Relaxed surfaces of CuSiAlTe4 (I-4)

Miller indices refer to the conventional cell with roughly a = 5.8 Å, c = 11.6 Å. A slab's termination, or an adsorbate's site, needn't be the most stable one. Unless it was free, the lattice is the bulk crystal's, which may come from another functional.

A (100) slab (4 Al, 4 Cu, 4 Si and 16 Te atoms), relaxed in r2SCAN+rVV10:
28
Lattice="5.875 0 0 0 11.5583 0 0 0 26.2742" pbc="T T F"
Te 4.338 7.077 6.9
Te 1.366 10.184 7.261
Al 5.655 8.413 8.512
Cu 3.3 6.285 9.008
Si 2.534 11.147 9.135
Te 1.367 1.605 10.002
Te 4.528 4.309 10.094
Te 1.442 7.363 10.321
Te 4.381 10.065 10.303
Cu 0.039 0.071 11.662
Al 2.956 2.926 11.69
Si 0.008 5.784 11.658
Te 4.307 7.278 13.006
Te 1.607 10.084 13.032
Te 1.33 4.305 13.242
Te 4.506 1.499 13.268
Si 2.929 0.005 14.616
Cu 2.898 5.851 14.612
Al 5.857 8.705 14.584
Te 1.496 1.583 15.954
Te 4.432 4.286 15.971
Te 4.285 10.088 16.181
Te 1.571 7.384 16.272
Si 0.403 5.368 17.139
Cu 5.513 0.505 17.267
Al 3.158 2.634 17.762
Te 1.572 4.405 19.013
Te 4.475 1.298 19.375

A (101) slab (3 Al, 3 Cu, 3 Si and 12 Te atoms), relaxed in r2SCAN+rVV10 with the first 7 atoms held:
21
Lattice="5.875 0 0 -2.9375 6.4829 0 0 0 28.8119" pbc="T T F"
Te -1.557 5.88 12.367
Cu 2.938 3.821 13.116
Te 4.538 1.861 13.669
Al 0 6.397 14.425
Te 1.557 4.43 15.221
Si 0 2.49 15.735
Te 1.337 0.45 16.445
Te 1.317 2.137 7.042
Cu 0.402 0.289 8.377
Te -1.358 4.518 8.422
Al 2.783 2.574 9.068
Te 4.393 0.651 10.007
Si 0 5.119 10.49
Te 1.356 3.123 11.235
Te 4.351 3.215 17.634
Cu 2.966 1.153 18.322
Te 1.593 5.669 18.832
Al 0.065 3.677 19.689
Te 1.647 1.711 20.495
Si 3.021 6.236 20.844
Te -1.463 4.351 21.696

A (110) slab (4 Al, 4 Cu, 4 Si and 16 Te atoms), relaxed in r2SCAN+rVV10 with the first 14 atoms held:
28
Lattice="7.1174 0 0 -2.2678 6.7464 0 0 0 28.9867" pbc="T T F"
Te 4.834 4.161 11.284
Cu 0 0 11.44
Si 2.425 3.373 11.44
Te 2.446 0.838 11.596
Te 5.811 0.747 13.548
Al -1.134 3.373 13.517
Te 1.3 4.373 13.486
Te 2.41 0.788 15.439
Si 0 0 15.594
Cu 2.425 3.373 15.594
Te 4.871 4.211 15.75
Te 5.993 1 17.64
Al 3.559 0 17.671
Te 1.119 4.12 17.702
Te 4.797 4.237 6.811
Te 2.437 0.739 7.126
Cu 2.804 3.166 7.824
Si -1.905 6.294 7.992
Te 6.05 1.104 9.311
Al 3.638 0.05 9.383
Te 1.134 4.171 9.402
Te 4.812 4.304 19.609
Si 2.457 3.399 19.755
Cu 7.03 0.252 19.945
Te 2.456 0.858 19.915
Al -0.813 2.774 21.131
Te 1.256 4.196 21.783
Te 5.766 0.582 22.114

A (100) slab (6 Al, 6 Cu, 6 Si and 24 Te atoms), relaxed in r2SCAN+rVV10 with the first 18 atoms held:
42
Lattice="5.875 0 0 0 11.5583 0 0 0 32.1492" pbc="T T F"
Te 4.318 7.276 13.005
Te 1.601 10.062 13.049
Te 1.337 4.282 13.225
Te 4.494 1.497 13.269
Si 2.938 0 14.606
Cu 2.938 5.779 14.606
Al 0 8.669 14.606
Te 1.381 1.497 15.943
Te 4.538 4.282 15.986
Te 1.557 7.276 16.207
Te 4.274 10.062 16.163
Cu 0 0 17.543
Al 2.938 2.89 17.543
Si 0 5.779 17.543
Te 4.318 7.276 18.88
Te 1.601 10.062 18.924
Te 4.494 1.497 19.144
Te 1.337 4.282 19.1
Te 4.351 7.058 6.893
Te 1.377 10.159 7.253
Al 5.666 8.391 8.51
Cu 3.308 6.276 9.003
Si 2.539 11.121 9.131
Te 1.368 1.576 10.001
Te 4.54 4.303 10.086
Te 1.456 7.351 10.32
Te 4.385 10.044 10.304
Cu 0.036 0.054 11.668
Al 2.958 2.919 11.668
Si 0.015 5.781 11.66
Si 2.923 0.002 20.49
Cu 2.901 5.833 20.481
Al 5.855 8.699 20.482
Te 1.482 1.572 21.829
Te 4.428 4.265 21.845
Te 1.569 7.356 22.148
Te 4.272 10.082 22.063
Si 0.398 5.342 23.018
Cu 5.504 0.497 23.147
Al 3.147 2.612 23.64
Te 1.56 4.38 24.896
Te 4.461 1.278 25.256
